Relaxed surfaces of TiNb4S6Te2 (P63/mmc)

Miller indices refer to the conventional cell with roughly a = 6.8 Å, c = 12.3 Å. A slab's termination, or an adsorbate's site, needn't be the most stable one. Unless it was free, the lattice is the bulk crystal's, which may come from another functional.

A (0001) slab (16 Nb, 24 S, 8 Te and 4 Ti atoms, net moment 2 μB), relaxed in PBEsol:
52
Lattice="6.7462 0 0 0 11.6847 0 0 0 27.0556" pbc="T T F"
Ti 0 11.674 7.654
Te 3.373 9.73 8.509
Te 0 3.906 8.558
S 1.674 0.975 8.929
S 5.072 0.975 8.929
S 3.373 3.899 8.926
S 1.687 6.814 8.909
S 5.059 6.814 8.909
S 0 9.734 8.923
Nb 3.373 5.853 10.424
Nb 3.373 0.01 10.471
Nb 1.73 2.908 10.48
Nb 5.016 2.908 10.48
Nb 0 5.904 10.464
Nb 1.673 8.738 10.455
Nb 5.073 8.738 10.455
Nb 0 11.674 10.506
S 1.684 0.966 12.038
S 5.062 0.966 12.038
S 3.373 3.942 12.026
S 1.715 6.807 12.012
S 5.031 6.807 12.012
S 0 9.727 12.024
Te 0 3.903 12.35
Te 3.373 9.732 12.362
Ti 3.373 5.863 13.524
Ti 0 11.664 13.531
Te 3.373 1.939 14.705
Te 0 7.795 14.694
S 0 1.9 15.029
S 1.689 4.877 15.018
S 5.057 4.877 15.018
S 3.373 7.8 15.031
S 1.658 10.72 15.043
S 5.088 10.72 15.043
Nb 3.373 5.853 16.55
Nb 1.643 2.934 16.575
Nb 5.103 2.934 16.575
Nb 0 5.832 16.585
Nb 1.7 8.789 16.6
Nb 5.046 8.789 16.6
Nb 3.373 11.623 16.591
Nb 0 11.674 16.632
S 0 1.944 18.129
S 1.699 4.867 18.126
S 5.047 4.867 18.126
S 3.373 7.793 18.133
S 1.686 10.713 18.146
S 5.061 10.713 18.146
Te 3.373 1.937 18.498
Te 0 7.797 18.547
Ti 3.373 5.853 19.402

A (0001) slab (8 Nb, 12 S, 4 Te and 2 Ti atoms, net moment 1.9 μB), relaxed in PBEsol with the first 13 atoms held:
26
Lattice="6.7462 0 0 -3.3731 5.8424 0 0 0 25.8803" pbc="T T F"
Nb 0 0 10.459
Nb 3.373 0.028 10.459
Nb 1.711 2.907 10.459
Nb 5.035 2.907 10.459
S 1.667 0.962 12.017
S 5.08 0.962 12.017
S 3.373 3.918 12.017
Te 0 3.895 12.352
Ti 0 0 13.528
Te 3.373 1.947 14.703
S 0 1.924 15.039
S -1.707 4.88 15.039
S 1.707 4.88 15.039
Ti 0 0 7.593
Te 0 3.895 8.507
S 1.687 0.974 8.913
S 5.059 0.974 8.913
S 3.373 3.894 8.913
Nb 0 0 16.627
Nb -1.642 2.947 16.585
Nb 1.642 2.947 16.585
Nb 0 5.79 16.585
S 0 1.942 18.128
S -1.691 4.871 18.128
S 1.691 4.871 18.128
Te 3.373 1.947 18.501
